Relaxed structures: AgMg(110) on Ta-ended Ta2N(0001) (ε-Fe2N structure)

The metal film is strained to fit the substrate, and the learned potential PET-MAD placed it. DFT then relaxed the substrate's upper half and the film's two nearest planes, with the rest of the film rigid.

The strained film alone (32 Ag and 32 Mg atoms), relaxed in r2SCAN+rVV10:
64
Lattice="7.9184 4.5717 0 -10.5579 9.1434 0 0 0 28.8482" pbc="T T F"
Mg 0.765 0.901 16.214
Mg 4.724 3.209 16.214
Mg -0.902 3.754 16.216
Mg 3.105 6.071 16.217
Mg -2.487 6.653 16.208
Mg -8.109 7.236 16.21
Mg 1.386 8.888 16.209
Mg -4.215 9.468 16.211
Ag 1.893 3.505 16.432
Ag -3.724 4.125 16.423
Ag 5.895 5.75 16.414
Ag 0.31 6.282 16.437
Ag -5.296 6.841 16.445
Ag -7.005 9.821 16.405
Ag -3.025 12.023 16.438
Ag -1.406 9.256 16.451
Ag -0.053 2.342 18.607
Mg -2.861 2.633 18.642
Ag 3.907 4.631 18.608
Ag -1.703 5.201 18.605
Ag 2.252 7.485 18.607
Mg -0.549 7.771 18.637
Ag -3.351 8.057 18.603
Mg -6.152 8.334 18.648
Ag -8.958 8.63 18.61
Ag 0.603 10.343 18.596
Ag -5.004 10.915 18.604
Mg 2.749 2.06 18.652
Mg 6.711 4.34 18.655
Mg 1.103 4.91 18.677
Mg -4.507 5.482 18.685
Mg -2.201 10.634 18.68
Mg 0.769 0.913 20.947
Mg 4.728 3.198 20.947
Ag 1.923 3.484 20.947
Mg -0.881 3.77 20.947
Ag -3.686 4.056 20.947
Ag 5.883 5.77 20.947
Mg 3.078 6.056 20.947
Ag 0.274 6.342 20.947
Mg -2.531 6.627 20.947
Ag -5.335 6.913 20.947
Mg -8.14 7.199 20.947
Mg 1.429 8.913 20.947
Ag -1.376 9.199 20.947
Mg -4.18 9.485 20.947
Ag -6.985 9.77 20.947
Ag -3.026 12.056 20.947
Mg 2.748 2.056 23.272
Ag -0.056 2.341 23.272
Mg -2.861 2.627 23.272
Mg 6.707 4.341 23.272
Ag 3.903 4.627 23.272
Mg 1.099 4.913 23.272
Ag -1.706 5.199 23.272
Mg -4.51 5.484 23.272
Ag 2.253 7.484 23.272
Mg -0.551 7.77 23.272
Ag -3.356 8.056 23.272
Mg -6.16 8.342 23.272
Ag -8.964 8.627 23.272
Ag 0.604 10.342 23.272
Mg -2.201 10.627 23.272
Ag -5.005 10.913 23.272

The substrate's slab alone (30 N and 60 Ta atoms), relaxed in r2SCAN+rVV10:
90
Lattice="7.9184 4.5717 0 -10.5579 9.1434 0 0 0 28.8482" pbc="T T F"
N 2.64 1.524 5.5
N 0.001 3.048 5.5
N 5.28 3.048 5.5
N -5.279 6.095 5.5
N 0 6.095 5.5
N 5.279 6.095 5.5
N -7.918 7.62 5.5
N -2.639 7.62 5.5
N 2.64 7.62 5.5
N -2.639 10.667 5.5
Ta 0.903 1.564 6.427
Ta -1.736 3.007 6.427
Ta 3.543 3.007 6.427
Ta -4.445 4.572 6.427
Ta 0.834 4.572 6.427
Ta 6.113 4.572 6.427
Ta -7.015 6.136 6.427
Ta -1.736 6.136 6.427
Ta 3.543 6.136 6.427
Ta -4.375 7.578 6.427
Ta 0.903 7.578 6.427
Ta -7.084 9.143 6.427
Ta -1.805 9.143 6.427
Ta -4.376 10.707 6.427
Ta -1.736 12.15 6.427
N 0 0 7.675
N -2.639 4.571 7.675
N 2.64 4.571 7.675
N -5.279 9.143 7.675
N 0 9.143 7.675
Ta -0.879 1.523 8.859
Ta -3.519 3.049 8.859
Ta 1.76 3.049 8.859
Ta -0.881 4.572 8.859
Ta 4.398 4.572 8.859
Ta -3.519 6.095 8.859
Ta 1.76 6.095 8.859
Ta -6.158 7.62 8.859
Ta -0.879 7.62 8.859
Ta -8.799 9.143 8.859
Ta -3.52 9.143 8.859
Ta 1.759 9.143 8.859
Ta -6.158 10.667 8.859
Ta -0.88 10.667 8.859
Ta -3.519 12.192 8.859
N 2.639 1.524 10.122
N 0 3.047 10.122
N 5.279 3.047 10.122
N -5.279 6.096 10.122
N 0 6.096 10.122
N 5.279 6.096 10.122
N -7.919 7.619 10.122
N -2.64 7.619 10.122
N 2.639 7.619 10.122
N -2.64 10.668 10.122
Ta 0.874 1.512 11.361
Ta -1.765 3.058 11.36
Ta 3.514 3.058 11.36
Ta -4.387 4.572 11.357
Ta 0.892 4.572 11.357
Ta 6.171 4.572 11.357
Ta -1.766 6.084 11.361
Ta 3.513 6.084 11.361
Ta -4.405 7.63 11.36
Ta 0.874 7.63 11.36
Ta -7.026 9.143 11.357
Ta -1.747 9.143 11.357
Ta -4.405 10.656 11.361
Ta 0.874 10.656 11.361
Ta -1.765 12.201 11.36
N -2.642 4.569 12.604
N 2.636 4.57 12.604
N 7.915 4.57 12.604
N -5.282 9.141 12.604
N -0.003 9.141 12.604
Ta -0.928 1.589 13.726
Ta 1.71 2.97 13.719
Ta -0.803 4.568 13.729
Ta 4.476 4.568 13.729
Ta -3.567 6.161 13.726
Ta 1.712 6.161 13.726
Ta -6.208 7.541 13.719
Ta -0.93 7.541 13.719
Ta 4.349 7.541 13.719
Ta -8.722 9.139 13.729
Ta -3.442 9.139 13.729
Ta 1.836 9.139 13.729
Ta -6.207 10.733 13.726
Ta -0.928 10.733 13.726
Ta -3.569 12.113 13.719

The strained film alone (32 Ag and 32 Mg atoms), relaxed in r2SCAN+rVV10:
64
Lattice="7.9184 4.5717 0 -10.5579 9.1434 0 0 0 28.8482" pbc="T T F"
Mg 0.498 0.799 15.855
Mg 4.458 3.085 15.855
Mg -1.151 3.656 15.855
Mg 2.808 5.942 15.855
Mg -2.801 6.514 15.855
Mg 1.158 8.8 15.855
Mg -4.45 9.371 15.855
Mg -0.491 11.657 15.855
Ag 1.654 3.372 16.133
Ag -3.955 3.943 16.133
Ag 5.613 5.658 16.133
Ag 0.004 6.229 16.133
Ag -5.604 6.801 16.133
Ag -1.645 9.086 16.133
Ag -7.254 9.658 16.133
Ag -3.295 11.944 16.133
Ag -0.328 2.23 18.247
Ag 3.631 4.515 18.247
Ag -1.977 5.087 18.247
Ag 1.982 7.373 18.247
Ag -3.627 7.944 18.247
Ag -9.236 8.516 18.247
Ag 0.332 10.23 18.247
Ag -5.277 10.801 18.247
Mg 2.477 1.941 18.365
Mg 6.436 4.227 18.365
Mg 0.827 4.799 18.365
Mg -4.782 5.37 18.365
Mg 4.786 7.084 18.365
Mg -0.823 7.656 18.365
Mg -6.431 8.227 18.365
Mg -2.472 10.513 18.365
Mg 0.496 0.798 20.647
Mg 4.455 3.084 20.647
Ag 1.651 3.37 20.647
Mg -1.154 3.655 20.647
Ag -3.958 3.941 20.647
Ag 5.61 5.656 20.647
Mg 2.805 5.941 20.647
Ag 0.001 6.227 20.647
Mg -2.804 6.513 20.647
Ag -5.608 6.798 20.647
Mg 1.156 8.799 20.647
Ag -1.649 9.084 20.647
Mg -4.453 9.37 20.647
Ag -7.258 9.656 20.647
Mg -0.494 11.656 20.647
Ag -3.298 11.942 20.647
Mg 2.475 1.941 22.972
Ag -0.329 2.227 22.972
Mg 6.435 4.227 22.972
Ag 3.63 4.513 22.972
Mg 0.826 4.798 22.972
Ag -1.979 5.084 22.972
Mg -4.783 5.37 22.972
Mg 4.785 7.084 22.972
Ag 1.981 7.37 22.972
Mg -0.824 7.656 22.972
Ag -3.628 7.941 22.972
Mg -6.433 8.227 22.972
Ag -9.237 8.513 22.972
Ag 0.331 10.227 22.972
Mg -2.474 10.513 22.972
Ag -5.278 10.799 22.972
